Relaxed structures: Ni9ZnGa2

In Ni9ZnGa2, every Ga atom was replaced by Si, In or Sn. Each began in the structure of Ni9ZnGa2, and the atoms and the lattice relaxed within its symmetry.

Ni9ZnSn2 (P4/mmm), spin-polarized, relaxed in PBEsol (VASP):
{"group": "P4/mmm", "cell": {"a": 3.652, "c": 10.742}, "sites": [["Ni", "1a", 0, 0, 0], ["Ni", "2e", 0, 0.5, 0.5], ["Ni", "2g", 0, 0, 0.3294], ["Ni", "4i", 0, 0.5, 0.155], ["Sn", "2h", 0.5, 0.5, 0.3262], ["Zn", "1c", 0.5, 0.5, 0]]}

Ni9ZnSn2 (P4/mmm), held on the lattice of Ni9ZnGa2, spin-polarized, relaxed in PBEsol (VASP):
{"group": "P4/mmm", "cell": {"a": 3.528, "c": 10.573}, "sites": [["Ni", "1a", 0, 0, 0], ["Ni", "2e", 0, 0.5, 0.5], ["Ni", "2g", 0, 0, 0.3294], ["Ni", "4i", 0, 0.5, 0.1553], ["Sn", "2h", 0.5, 0.5, 0.3265], ["Zn", "1c", 0.5, 0.5, 0]]}
